Relaxed crystal structures

KCaBi (P-62m), relaxed in r2SCAN:
{"group": "P-62m", "cell": {"a": 8.569, "c": 5.309}, "sites": [["K", "3g", 0.5755, 0, 0.5], ["Ca", "3f", 0.267, 0, 0], ["Bi", "2c", "1/3", "2/3", 0], ["Bi", "1b", 0, 0, 0.5]]}
